Relaxed point defects in Li2SiZnTe4 (I-4)

Each is one defect in a periodic cell, named by the atoms that it adds and removes. Nearby atoms may have rearranged, and its site needn't be the most stable one. Unless it was free, the lattice is the bulk crystal's, which may come from another functional.

One Te vacancy (Li12Si6Te23Zn6, charge +2), relaxed in r2SCAN:
47
Lattice="-9.5618 3.1873 -5.781 -3.1873 9.5618 5.781 3.1873 9.5618 -5.781" pbc="T T T"
Li -6.394 9.475 -8.76
Li -6.507 16.04 -8.519
Zn -2.903 12.243 -8.183
Te -8.037 7.807 -7.185
Te -7.861 14.128 -7.237
Te -4.965 11.174 -7.149
Si -6.068 6.832 -6.203
Si -6.375 19.12 -5.774
Li -3.134 9.565 -5.668
Si -6.376 12.756 -5.745
Li -3.176 15.969 -5.726
Te -4.873 14.214 -4.353
Te -7.779 17.569 -4.385
Te 1.37 7.801 -4.284
Te -5.009 7.856 -4.269
Te -7.855 11.298 -4.318
Te -1.37 11.262 -4.319
Zn -6.239 15.966 -2.982
Li -3.176 6.27 -2.929
Zn -0.032 9.524 -2.865
Zn -6.438 9.668 -2.863
Li -3.137 12.728 -2.873
Li -9.652 12.77 -2.919
Te -1.773 8.115 -1.487
Te -4.703 11.028 -1.452
Te -1.677 14.533 -1.464
Te -8.093 14.578 -1.534
Te -1.633 1.778 -1.391
Te -4.705 4.602 -1.378
Te -8.018 8.144 -1.414
Te -11.05 11.023 -1.401
Te -4.716 17.394 -1.403
Li -0.283 18.844 -0.155
Li 0.001 12.749 -0.089
Li -6.368 12.789 -0.063
Si -3.13 3.213 0.049
Li -0.067 6.538 0.017
Si -3.233 9.557 -0.024
Si -3.211 15.909 -0.021
Te -1.732 11.063 1.342
Te -1.704 4.757 1.433
Te -8.105 11.11 1.396
Te -4.648 14.382 1.385
Te -4.628 8.079 1.462
Zn -3.228 12.653 2.746
Zn -3.173 6.415 2.895
Li -6.369 9.589 2.915

One Te vacancy (Li12Si6Te23Zn6, charge -2), loosely relaxed in r2SCAN:
47
Lattice="-9.5618 3.1873 -5.781 -3.1873 9.5618 5.781 3.1873 9.5618 -5.781" pbc="T T T"
Li -6.32 12.661 -11.426
Li -6.3 9.59 -8.686
Te -7.879 7.954 -7.291
Te -4.843 11.37 -7.243
Te -7.813 14.174 -7.249
Li -9.553 9.518 -5.769
Li -3.248 9.542 -5.847
Si -6.379 12.655 -5.786
Li -9.538 15.894 -5.813
Si -6.326 19.105 -5.739
Si -6.691 6.227 -5.632
Te -4.991 7.853 -4.407
Te -1.412 11.211 -4.38
Te -4.939 14.208 -4.367
Te -7.797 17.557 -4.37
Te 1.4 7.862 -4.335
Te -7.831 11.217 -4.3
Zn -7.024 4.054 -3.144
Li -9.122 6.04 -3.033
Li -3.271 6.409 -2.878
Zn -6.31 9.512 -2.915
Zn -0.009 9.582 -2.865
Li -3.188 12.703 -2.902
Li -9.521 12.786 -2.859
Zn -6.395 15.851 -2.867
Te -4.637 4.461 -1.539
Te -4.661 17.37 -1.498
Te -8.014 8.101 -1.436
Te -1.678 8.129 -1.402
Te -11.038 11.003 -1.389
Te -4.725 10.999 -1.37
Te -8.104 14.537 -1.382
Te -1.669 14.495 -1.447
Te -1.489 1.737 -1.338
Li -6.3 6.224 -0.141
Si -3.099 3.188 0.013
Si -3.184 9.566 0.026
Li -6.551 12.715 0.042
Si -3.207 15.928 -0.025
Te -4.595 7.998 1.428
Te -4.685 14.438 1.382
Te -1.761 11.086 1.464
Te -1.618 4.581 1.562
Te -8.363 11.17 1.559
Zn -3.101 6.352 2.902
Li -6.348 9.692 2.853
Zn -3.163 12.885 2.909

One Te vacancy (Li12Si6Te23Zn6, charge +1, atomic moments summing to 0.5 μB), relaxed in r2SCAN:
47
Lattice="-9.5618 3.1873 -5.781 -3.1873 9.5618 5.781 3.1873 9.5618 -5.781" pbc="T T T"
Li -6.372 9.503 -8.793
Li -6.471 16.019 -8.552
Zn -2.895 12.264 -8.219
Te -7.941 7.909 -7.254
Te -4.946 11.193 -7.174
Te -7.853 14.136 -7.236
Si -6.389 6.486 -5.879
Li -3.173 9.507 -5.705
Si -6.365 12.749 -5.745
Si 0.038 12.754 -5.727
Te -4.889 14.241 -4.355
Te -7.773 17.583 -4.39
Te 1.371 7.834 -4.309
Te -4.978 7.861 -4.315
Te -1.408 11.238 -4.329
Te -7.818 11.267 -4.329
Li -3.194 6.348 -2.931
Zn -0.035 9.53 -2.857
Zn -6.346 9.613 -2.907
Li -3.158 12.736 -2.875
Li -9.568 12.789 -2.916
Zn -6.312 15.94 -2.923
Te -8.097 14.577 -1.508
Te -1.639 1.805 -1.414
Te -4.688 4.604 -1.394
Te -1.74 8.127 -1.433
Te -8.011 8.16 -1.449
Te -11.035 11.027 -1.434
Te -4.703 11.033 -1.428
Te -1.675 14.521 -1.441
Te -4.693 17.397 -1.443
Li -0.288 18.855 -0.214
Li -6.412 12.844 -0.116
Li -6.367 6.411 0.015
Li -0.015 6.451 -0.012
Si -9.56 9.551 -0.014
Si -3.213 9.589 0.003
Li -0.003 12.727 -0.04
Si -3.221 15.921 -0.021
Te -1.721 4.736 1.443
Te -4.626 8.071 1.448
Te -8.098 11.112 1.37
Te -1.758 11.084 1.423
Te -4.665 14.406 1.379
Zn -3.176 12.796 2.843
Zn -3.184 6.406 2.902
Li -6.354 9.604 2.889

One Te vacancy (Li12Si6Te23Zn6, charge -1, atomic moments summing to 0.5 μB), relaxed in r2SCAN:
47
Lattice="-9.5618 3.1873 -5.781 -3.1873 9.5618 5.781 3.1873 9.5618 -5.781" pbc="T T T"
Li -6.364 15.909 -8.661
Li -6.341 9.519 -8.434
Te -4.837 11.681 -7.521
Te -7.947 14.256 -7.203
Te -7.828 7.65 -7.013
Li -3.325 9.668 -6.012
Si -6.349 12.796 -5.871
Li -9.49 9.486 -5.764
Si -0.039 12.755 -5.801
Si -6.384 19.108 -5.757
Li -9.597 15.945 -5.703
Si -6.388 5.974 -5.439
Te -4.875 7.833 -4.393
Te -7.693 11.212 -4.416
Te -1.495 11.196 -4.403
Te -4.924 14.285 -4.387
Te -7.817 17.6 -4.296
Te 1.396 7.781 -4.218
Zn -6.486 3.996 -3.55
Zn -6.266 9.506 -2.93
Zn -0.042 9.594 -2.883
Li -9.444 12.714 -2.918
Li -3.195 12.745 -2.913
Zn -0.008 15.917 -2.882
Li -3.141 6.444 -2.829
Zn -6.377 15.875 -2.841
Te -4.687 4.615 -1.56
Te -8.024 8.136 -1.451
Te -11.044 10.986 -1.455
Te -1.661 1.741 -1.398
Te -4.664 10.98 -1.398
Te -7.966 14.391 -1.356
Te -1.688 14.491 -1.4
Te -4.671 17.355 -1.424
Te -1.621 8.133 -1.336
Li -0.348 18.749 -0.241
Li -6.311 6.341 -0.081
Si -3.161 9.56 0.054
Li -6.363 12.644 0.06
Si -3.224 15.897 0.051
Te -1.751 4.669 1.466
Te -4.641 8.056 1.461
Te -1.745 11.052 1.522
Te -8.316 11.172 1.478
Te -4.639 14.386 1.488
Li -6.438 9.65 2.854
Zn -3.134 12.798 2.996

One Li vacancy (Li11Si6Te24Zn6, charge -1), relaxed in r2SCAN:
47
Lattice="-9.5618 3.1873 -5.781 -3.1873 9.5618 5.781 3.1873 9.5618 -5.781" pbc="T T T"
Li -6.344 12.852 -11.431
Li -6.368 9.555 -8.683
Te -7.705 14.232 -7.343
Te -7.87 7.813 -7.197
Te -4.843 11.301 -7.217
Li -9.478 15.893 -5.899
Li -3.178 9.56 -5.799
Si -6.386 12.744 -5.816
Si -6.375 6.363 -5.745
Li -9.604 9.473 -5.675
Si 0.01 12.769 -5.741
Te -4.916 7.902 -4.352
Te -7.803 11.236 -4.355
Te -1.442 11.215 -4.353
Te -4.937 14.247 -4.362
Te -7.809 17.614 -4.371
Te 1.419 7.884 -4.332
Te -7.847 5.04 -4.205
Zn -6.423 3.234 -2.935
Li -3.169 6.392 -2.874
Zn -6.429 9.497 -2.861
Li -9.58 12.727 -2.902
Li -3.2 12.726 -2.893
Zn -6.38 15.925 -2.912
Zn 0.049 9.626 -2.835
Te -8.249 8.103 -1.577
Te -1.682 14.509 -1.451
Te -1.675 1.753 -1.414
Te -4.676 4.614 -1.431
Te -1.627 8.14 -1.402
Te -4.718 10.956 -1.431
Te -11.135 11.051 -1.389
Te -8.069 14.501 -1.437
Te -4.69 17.362 -1.447
Li -6.472 6.414 -0.134
Si -3.184 9.548 -0.001
Si -9.571 9.58 -0.039
Li -6.383 12.748 -0.01
Si -3.178 15.934 -0.004
Te -4.615 8.009 1.395
Te -8.149 11.087 1.425
Te -1.745 11.084 1.405
Te -4.615 14.422 1.432
Te -1.701 4.535 1.585
Zn -3.129 6.345 2.854
Li -6.358 9.564 2.864
Zn -3.174 12.745 2.911

One Zn vacancy (Li12Si6Te24Zn5, charge -2), relaxed in r2SCAN:
47
Lattice="-9.5618 3.1873 -5.781 -3.1873 9.5618 5.781 3.1873 9.5618 -5.781" pbc="T T T"
Li -6.338 9.427 -8.745
Zn -3.2 12.718 -8.683
Li -6.391 15.945 -8.618
Te -4.872 11.242 -7.257
Te -7.978 7.837 -7.18
Te -7.864 14.16 -7.149
Li -3.111 9.352 -5.988
Si -6.428 6.338 -5.823
Li 3.177 9.561 -5.78
Si -0.04 12.736 -5.78
Si -6.305 12.693 -5.743
Li -3.391 15.866 -5.599
Li -9.343 16.022 -5.55
Te -4.967 7.855 -4.376
Te -7.821 11.174 -4.375
Te -1.446 11.158 -4.392
Te -7.856 4.867 -4.316
Te 1.482 7.864 -4.304
Te -5.135 14.209 -4.186
Te -7.519 17.658 -4.199
Li -3.144 12.812 -2.962
Li -3.224 6.332 -2.911
Zn -6.366 9.537 -2.896
Zn 0.048 9.564 -2.87
Li -9.456 12.795 -2.85
Zn -0.03 15.963 -2.852
Li -3.316 19.133 -2.863
Te -8.091 14.769 -1.606
Te -4.641 17.127 -1.599
Te -1.717 1.764 -1.453
Te -4.664 11.011 -1.467
Te -11.051 11.056 -1.473
Te -4.772 4.636 -1.368
Te -1.706 8.129 -1.448
Te -8.058 8.166 -1.407
Te -1.554 14.448 -1.329
Li -6.446 12.967 -0.261
Li -0.063 6.378 0.014
Si -9.576 9.631 0.026
Si -3.207 9.569 0.003
Si -3.141 15.966 -0.033
Te -8.06 11.221 1.321
Te -4.614 14.429 1.384
Te -1.799 4.68 1.457
Te -4.659 8.079 1.453
Te -1.75 11.049 1.453
Zn -3.204 12.763 2.866

One Zn vacancy (Li12Si6Te24Zn5, charge -1, atomic moments summing to 0.6 μB), loosely relaxed in r2SCAN:
47
Lattice="-9.5618 3.1873 -5.781 -3.1873 9.5618 5.781 3.1873 9.5618 -5.781" pbc="T T T"
Li -6.337 9.455 -8.691
Li -6.383 15.943 -8.636
Te -7.952 7.829 -7.195
Te -4.853 11.293 -7.222
Te -7.9 14.176 -7.195
Li -3.106 9.365 -5.983
Si -6.412 6.342 -5.82
Li 3.164 9.571 -5.769
Si -6.37 12.732 -5.776
Si -0.041 12.74 -5.767
Li -9.412 15.923 -5.583
Li -3.322 15.925 -5.633
Te -4.942 7.86 -4.394
Te -7.818 11.191 -4.377
Te -1.47 11.174 -4.389
Te -7.841 4.868 -4.328
Te 1.472 7.866 -4.295
Te -7.536 17.575 -4.261
Te -5.155 14.309 -4.246
Zn -6.376 3.186 -2.902
Li -3.228 6.334 -2.9
Zn -6.332 9.551 -2.928
Zn 0 9.552 -2.882
Li -3.16 12.805 -2.915
Zn -0.025 15.944 -2.852
Li -9.465 12.759 -2.811
Li -3.286 19.141 -2.843
Te -8.091 14.774 -1.632
Te -4.628 17.123 -1.613
Te -4.671 11.015 -1.456
Te -1.718 1.769 -1.433
Te -4.761 4.642 -1.362
Te -1.714 8.12 -1.439
Te -8.019 8.152 -1.448
Te -11.067 11.008 -1.419
Te -1.582 14.454 -1.335
Li -6.429 12.949 -0.254
Li -0.066 6.374 0.01
Si -9.506 9.599 0.003
Si -3.203 9.566 0.009
Si -3.154 15.962 -0.01
Te -8.058 11.199 1.347
Te -4.626 14.425 1.392
Te -1.793 4.679 1.462
Te -4.65 8.085 1.47
Te -1.76 11.033 1.482
Zn -3.217 12.761 2.883

One Si vacancy (Li12Si5Te24Zn6, charge -4), relaxed in r2SCAN:
47
Lattice="-9.5618 3.1873 -5.781 -3.1873 9.5618 5.781 3.1873 9.5618 -5.781" pbc="T T T"
Li -6.383 12.709 -11.337
Zn -3.134 12.455 -8.682
Li -6.545 15.822 -8.651
Li -6.2 9.638 -8.596
Te -7.889 7.83 -7.236
Te -4.866 11.43 -7.23
Te -7.963 14.233 -7.122
Li -3.404 9.664 -5.912
Si -6.396 6.337 -5.812
Li -9.467 15.915 -5.771
Si -6.331 19.052 -5.784
Li -9.52 9.671 -5.749
Li -3.241 15.749 -5.643
Te -1.561 11.322 -4.456
Te -4.998 7.864 -4.362
Te -7.814 11.188 -4.418
Te -7.734 4.831 -4.295
Te -4.939 14.203 -4.313
Te -7.71 17.619 -4.269
Te 1.362 7.909 -4.136
Li -3.175 6.403 -2.953
Zn -6.682 9.498 -2.987
Li -9.491 12.577 -2.962
Li -3.205 12.904 -2.863
Zn -6.061 15.933 -2.931
Zn 0.027 15.934 -2.855
Li -3.179 19.125 -2.876
Zn -0.065 9.927 -2.803
Te -4.697 10.892 -1.564
Te -8.085 14.587 -1.575
Te -4.661 4.607 -1.545
Te -1.696 8.174 -1.48
Te -1.651 1.747 -1.371
Te -8.091 7.958 -1.384
Te -11.075 10.992 -1.348
Te -1.616 14.537 -1.312
Te -4.672 17.47 -1.272
Li -6.336 12.79 -0.336
Si -3.225 3.233 -0.022
Si -3.231 9.544 -0.033
Si -3.137 16.005 0.084
Te -7.961 11.063 1.247
Te -1.747 4.745 1.377
Te -4.642 8.008 1.438
Te -4.631 14.385 1.372
Te -1.783 11.017 1.453
Zn -3.174 12.739 2.892

One Si vacancy (Li12Si5Te24Zn6, charge -3, atomic moments summing to 0.6 μB), loosely relaxed in r2SCAN:
47
Lattice="-9.5618 3.1873 -5.781 -3.1873 9.5618 5.781 3.1873 9.5618 -5.781" pbc="T T T"
Li -6.363 12.713 -11.372
Zn -3.126 12.496 -8.692
Li -6.223 9.619 -8.617
Li -6.439 15.759 -8.604
Te -7.9 7.835 -7.253
Te -4.94 11.508 -7.279
Te -7.922 14.104 -7.087
Li -3.395 9.736 -5.917
Si -6.39 6.366 -5.834
Si -0.023 12.773 -5.77
Li -9.566 9.596 -5.75
Li -3.251 15.757 -5.658
Li -9.467 15.868 -5.684
Te -4.985 7.913 -4.409
Te -7.916 11.219 -4.44
Te -1.523 11.307 -4.372
Te -7.706 4.842 -4.319
Te -4.979 14.21 -4.335
Te -7.694 17.625 -4.294
Te 1.388 7.882 -4.178
Li -3.215 6.396 -2.962
Zn -6.586 9.587 -3.035
Li -9.522 12.646 -2.93
Li -3.206 12.936 -2.876
Zn -6.075 15.947 -2.93
Zn -0.042 9.755 -2.806
Zn 0.029 15.938 -2.848
Te -4.679 10.928 -1.566
Te -8.074 14.606 -1.577
Te -4.664 4.593 -1.499
Te -1.718 8.125 -1.461
Te -1.653 1.742 -1.363
Te -8.051 8.039 -1.439
Te -11.07 11.005 -1.359
Te -1.616 14.533 -1.308
Te -4.674 17.477 -1.284
Li -6.347 12.799 -0.306
Si -9.507 9.519 -0.019
Si -3.244 9.533 -0.034
Si -3.163 15.991 0.071
Te -7.962 11.069 1.267
Te -4.645 7.993 1.429
Te -4.653 14.396 1.381
Te -1.737 4.672 1.469
Te -1.809 11.016 1.452
Li -6.355 9.558 2.902
Zn -3.203 12.745 2.892

One interstitial Te atom (Li12Si6Te25Zn6, charge -2), relaxed in r2SCAN:
49
Lattice="-9.5618 3.1873 -5.781 -3.1873 9.5618 5.781 3.1873 9.5618 -5.781" pbc="T T T"
Li -5.615 12.256 -10.638
Li -6.535 9.471 -8.931
Te -5.028 11.462 -7.62
Te -7.881 7.743 -7.314
Te -8.084 14.208 -7.343
Li -3.129 9.741 -6.276
Si -6.513 12.778 -5.997
Si -6.151 6.55 -5.893
Li -3.395 16.114 -5.805
Te 1.243 7.838 -4.57
Te -4.71 8.174 -4.579
Te -1.52 11.228 -4.574
Te -7.969 17.509 -4.615
Te -7.846 11.216 -4.507
Te -5.039 14.222 -4.537
Te -7.253 5.128 -4.193
Li -9.687 6.336 -3.214
Zn -0.179 9.538 -3.068
Li -3.264 12.705 -3.083
Zn -6.411 15.991 -3.107
Li -3.376 6.317 -2.982
Zn -6.327 9.598 -3.01
Li -9.567 12.751 -2.955
Zn -5.994 3.193 -2.905
Te -4.627 17.47 -1.817
Te -8.164 8.14 -1.682
Te -1.85 14.52 -1.584
Te -1.819 8.136 -1.494
Te -11.269 11.055 -1.542
Te -7.955 14.554 -1.537
Li -1.877 18.858 -1.476
Te -4.759 11.068 -1.444
Te -4.847 4.765 -1.196
Si -3.03 3.084 -0.167
Si -9.749 9.529 -0.245
Si -3.455 15.92 -0.181
Li -0.078 6.337 -0.122
Li -0.273 12.711 -0.122
Si -3.278 9.581 0.001
Li -6.431 12.749 0.192
Te -0.746 1.715 0.268
Te -8.238 10.848 1.276
Te -1.905 4.893 1.394
Te -4.649 14.464 1.389
Te -4.887 8.288 1.457
Te -1.875 11.079 1.499
Zn -3.465 6.479 2.699
Te -5.823 11.787 3.193
Zn -3.228 12.124 3.589

One interstitial Te atom (Li12Si6Te25Zn6, charge -1, atomic moments summing to 0.6 μB), loosely relaxed in r2SCAN:
49
Lattice="-9.5618 3.1873 -5.781 -3.1873 9.5618 5.781 3.1873 9.5618 -5.781" pbc="T T T"
Li -5.563 12.118 -10.735
Li -6.443 9.531 -8.944
Te -5.015 11.443 -7.566
Te -8.019 14.22 -7.381
Te -7.841 7.925 -7.335
Li -3.116 9.718 -6.263
Si -6.497 12.781 -5.972
Si -6.217 6.589 -5.921
Li -3.459 16.198 -5.681
Te -4.733 8.138 -4.603
Te -7.892 17.54 -4.56
Te 1.231 7.864 -4.516
Te -7.858 11.247 -4.485
Te -1.607 11.272 -4.48
Te -5.043 14.218 -4.492
Te -7.344 5.198 -4.146
Li -9.758 6.277 -3.333
Li -3.338 6.359 -3.02
Zn -6.37 9.535 -3.045
Zn -0.168 9.583 -3.016
Li -3.338 12.711 -2.965
Li -9.623 12.768 -2.957
Zn -6.427 15.959 -3.047
Zn -0.241 15.982 -3.043
Zn -6.126 3.168 -2.915
Te -2.7 2.053 -2.132
Te -8.144 8.038 -1.732
Te -4.619 17.356 -1.694
Te -11.16 10.942 -1.569
Te -1.842 8.158 -1.509
Te -4.853 11.029 -1.455
Te -8.031 14.545 -1.511
Te -1.805 14.464 -1.525
Li -1.738 18.612 -1.379
Te -5.031 4.933 -1.337
Te -0.261 1.633 -0.26
Si -9.609 9.487 -0.226
Si -3.485 3.375 -0.119
Li -0.086 6.417 -0.136
Li -0.13 12.733 -0.127
Si -3.395 15.83 -0.092
Si -3.31 9.608 -0.031
Li -6.513 12.732 0.102
Te -1.943 4.817 1.292
Te -8.175 10.894 1.422
Te -1.824 11.097 1.365
Te -4.824 8.288 1.516
Te -4.665 14.329 1.472
Zn -3.189 12.511 3.155

One interstitial Te atom (Li12Si6Te25Zn6, charge -3, atomic moments summing to 0.5 μB), loosely relaxed in r2SCAN:
49
Lattice="-9.5618 3.1873 -5.781 -3.1873 9.5618 5.781 3.1873 9.5618 -5.781" pbc="T T T"
Li -5.6 12.275 -10.534
Li -6.524 9.466 -8.933
Te -5.03 11.48 -7.671
Te -8.109 14.225 -7.381
Te -7.89 7.75 -7.306
Li -3.153 9.773 -6.32
Si -6.546 12.776 -6.005
Si -6.149 6.545 -5.898
Li -3.392 16.115 -5.781
Te -4.721 8.202 -4.611
Te -1.567 11.197 -4.588
Te -7.978 17.483 -4.616
Te 1.223 7.83 -4.546
Te -7.874 11.209 -4.453
Te -5.031 14.22 -4.55
Te -7.193 5.119 -4.182
Li -9.674 6.296 -3.271
Zn -0.219 9.543 -3.078
Li -3.267 12.687 -3.092
Zn -6.393 15.982 -3.128
Li -3.401 6.334 -2.989
Zn -6.343 9.575 -2.988
Zn -5.921 3.165 -2.901
Li -9.594 12.744 -2.912
Te -4.633 17.489 -1.826
Te -8.16 8.097 -1.683
Te -1.852 14.525 -1.603
Te -1.817 8.114 -1.477
Te -7.939 14.559 -1.539
Li -1.952 18.896 -1.473
Te -11.295 11.115 -1.428
Te -4.764 11.059 -1.434
Te -4.87 4.814 -1.194
Si -9.756 9.501 -0.259
Si -3.033 3.106 -0.176
Li -0.278 12.708 -0.155
Si -3.451 15.934 -0.198
Li -0.071 6.353 -0.072
Si -3.27 9.577 0.001
Te -0.754 1.636 0.218
Li -6.422 12.735 0.204
Te -8.22 10.823 1.229
Te -1.848 4.935 1.438
Te -4.674 14.49 1.358
Te -4.841 8.269 1.472
Te -1.858 11.079 1.488
Zn -3.397 6.499 2.754
Te -5.793 11.816 3.121
Zn -3.217 12.104 3.601

One interstitial Si atom (Li12Si7Te24Zn6, charge +4), relaxed in r2SCAN:
49
Lattice="-9.5618 3.1873 -5.781 -3.1873 9.5618 5.781 3.1873 9.5618 -5.781" pbc="T T T"
Te -7.829 7.746 -7.759
Te -5.083 11.524 -7.64
Te -7.916 14.46 -7.058
Li -6.447 9.658 -6.258
Li -3.215 9.756 -6.233
Si -6.245 6.348 -6.104
Si -6.348 12.852 -5.915
Li -9.563 3.277 -5.738
Te -4.911 7.987 -4.704
Te -7.709 5.008 -4.581
Li -8.829 15.235 -4.591
Te -1.372 11.045 -4.519
Te -7.78 11.251 -4.527
Te -4.739 14.202 -4.498
Si -10.071 18.359 -4.256
Te 1.441 7.862 -4.177
Te -7.603 17.918 -4.139
Li -9.777 12.579 -3.169
Zn -6.255 3.274 -3.122
Li -9.568 6.312 -3.038
Zn -6.402 9.529 -2.994
Li -3.069 12.503 -2.977
Li -3.377 6.493 -2.925
Zn -6.001 15.508 -2.694
Zn -0.144 9.882 -2.522
Te -8.094 14.347 -1.779
Te -8.185 8.169 -1.603
Te -4.748 4.615 -1.475
Te -1.728 8.115 -1.49
Te -4.727 10.906 -1.547
Te -11.176 11.121 -1.45
Te -4.609 17.347 -1.534
Te -1.682 1.743 -1.437
Te -1.447 14.535 -0.805
Li -6.432 6.463 -0.206
Si -9.526 9.748 -0.187
Li -6.345 12.712 -0.225
Si -3.23 3.181 -0.072
Li -0.179 6.376 -0.073
Si -3.296 9.458 -0.06
Si -3.332 15.992 0.115
Te -1.936 11.035 1.329
Te -8.036 11.126 1.29
Te -1.796 4.63 1.415
Te -4.712 7.942 1.385
Te -4.889 14.507 1.392
Zn -3.539 12.644 2.605
Zn -3.065 6.448 2.767
Li -6.314 9.598 2.784

One interstitial Si atom (Li12Si7Te24Zn6, charge +5, atomic moments summing to 0.6 μB), loosely relaxed in r2SCAN:
49
Lattice="-9.5618 3.1873 -5.781 -3.1873 9.5618 5.781 3.1873 9.5618 -5.781" pbc="T T T"
Li -6.387 15.9 -8.709
Te -7.831 7.764 -7.725
Te -5.096 11.512 -7.689
Te -7.98 14.441 -7.033
Li -3.185 9.699 -6.394
Li -6.418 9.68 -6.251
Si -6.245 6.396 -6.058
Si -6.377 12.822 -5.955
Li -9.528 3.303 -5.687
Te -4.869 8.034 -4.716
Te -1.389 11.014 -4.6
Te -7.728 5.083 -4.547
Te -7.798 11.245 -4.527
Te -4.819 14.227 -4.527
Li -8.668 15.249 -4.499
Te 1.451 7.827 -4.189
Si -10.044 18.357 -4.182
Te -7.579 17.916 -4.1
Li -3.22 12.415 -3.274
Zn -6.299 3.353 -3.097
Li -9.722 12.578 -3.142
Li -3.401 6.498 -2.963
Zn -6.397 9.529 -3.005
Zn -0.182 9.903 -2.573
Zn -5.981 15.444 -2.609
Te -8.125 14.36 -1.723
Te -4.724 10.955 -1.591
Te -4.499 17.262 -1.568
Te -4.725 4.655 -1.468
Te -1.721 8.1 -1.54
Te -8.143 8.19 -1.55
Te -1.674 1.731 -1.421
Te -11.212 11.098 -1.448
Te -1.419 14.312 -0.641
Li -6.43 6.474 -0.165
Si -3.301 9.463 -0.17
Si -9.526 9.759 -0.162
Li -6.379 12.687 -0.205
Si -3.234 3.187 -0.084
Li -0.188 6.38 -0.041
Si -3.286 15.895 0.128
Te -2.001 11.067 1.328
Te -8.094 11.168 1.332
Te -1.763 4.593 1.411
Te -4.682 8.025 1.378
Te -4.935 14.488 1.373
Zn -2.988 6.462 2.647
Zn -3.567 12.731 2.668
Li -6.342 9.657 2.781

One interstitial Si atom (Li12Si7Te24Zn6, charge +3, atomic moments summing to 0.6 μB), relaxed in r2SCAN:
49
Lattice="-9.5618 3.1873 -5.781 -3.1873 9.5618 5.781 3.1873 9.5618 -5.781" pbc="T T T"
Te -7.904 7.745 -7.495
Te -5.018 11.442 -7.547
Te -7.877 14.37 -7.133
Li -6.4 9.617 -6.157
Si -6.346 6.329 -5.975
Li -3.211 9.752 -6.039
Si -6.298 12.843 -5.898
Li -9.543 3.229 -5.789
Li -8.766 15.226 -4.689
Te -4.941 7.919 -4.569
Te -7.755 4.912 -4.473
Te -7.748 11.281 -4.476
Te -1.379 11.14 -4.444
Te -4.801 14.274 -4.434
Te 1.461 7.768 -4.297
Si -10.268 18.077 -4.349
Te -7.686 17.913 -4.183
Zn -6.258 3.217 -3.061
Li -9.733 12.64 -3.131
Li -9.591 6.354 -3.048
Li -3.266 6.413 -2.934
Zn -6.399 9.527 -2.938
Li -3.03 12.672 -2.871
Zn -6.197 15.742 -2.814
Zn -0.051 9.748 -2.661
Te -8.127 14.422 -1.705
Te -8.17 8.146 -1.57
Te -4.689 10.947 -1.571
Te -1.703 1.722 -1.458
Te -4.729 4.612 -1.478
Te -1.691 8.114 -1.492
Te -11.16 11.084 -1.517
Te -4.697 17.451 -1.543
Te -1.555 14.573 -1.229
Li -6.405 6.457 -0.167
Si -9.558 9.716 -0.19
Li -6.355 12.731 -0.242
Si -3.207 3.189 -0.065
Li -0.106 6.399 -0.052
Si -3.233 9.525 -0.092
Si -3.318 16 -0.051
Te -4.666 8.026 1.342
Te -8.063 11.112 1.265
Te -1.861 11.111 1.305
Te -4.781 14.471 1.312
Te -1.785 4.687 1.377
Li -6.344 9.605 2.743
Zn -3.447 12.669 2.691
Zn -3.182 6.41 2.788

Te in place of one Li atom (Li11Si6Te25Zn6, charge +1), loosely relaxed in r2SCAN:
48
Lattice="-9.5618 3.1873 -5.781 -3.1873 9.5618 5.781 3.1873 9.5618 -5.781" pbc="T T T"
Li -6.288 9.538 -8.701
Te -4.896 11.365 -7.282
Te -7.827 7.86 -7.202
Te -7.856 14.229 -7.23
Li -3.21 9.616 -5.915
Si -6.26 6.456 -5.763
Li -9.55 9.569 -5.768
Si -6.398 12.737 -5.794
Si -0.133 12.885 -5.761
Li -3.252 15.956 -5.745
Si -6.298 19.011 -5.725
Te -7.715 4.908 -4.495
Te -4.835 7.994 -4.37
Te -1.493 11.248 -4.415
Te -4.94 14.221 -4.366
Te -7.816 17.54 -4.373
Te 1.189 7.716 -4.252
Te -7.811 11.24 -4.33
Zn -6.403 3.246 -2.957
Li -9.469 6.291 -2.975
Li -3.188 6.41 -2.906
Zn -6.322 9.582 -2.89
Li -3.221 12.712 -2.901
Zn -6.377 15.874 -2.926
Zn -0.009 15.867 -2.933
Li -3.126 18.973 -2.898
Zn -0.083 9.739 -2.806
Li -9.507 12.781 -2.815
Te -1.942 1.989 -1.624
Te -4.787 4.729 -1.459
Te -8.022 8.097 -1.488
Te -10.958 10.835 -1.475
Te -1.696 14.461 -1.45
Te -4.725 17.339 -1.474
Te -1.655 8.149 -1.438
Te -4.691 11.01 -1.379
Te -7.99 14.518 -1.391
Te -0.647 18.675 -0.431
Si -3.336 15.793 -0.089
Si -3.173 9.561 0.008
Li -0.029 12.707 -0.003
Li -6.444 12.664 0.051
Te -1.738 4.651 1.433
Te -4.576 8.001 1.387
Te -8.133 10.977 1.518
Te -1.725 11.024 1.486
Te -4.665 14.345 1.462
Zn -3.058 12.783 2.894
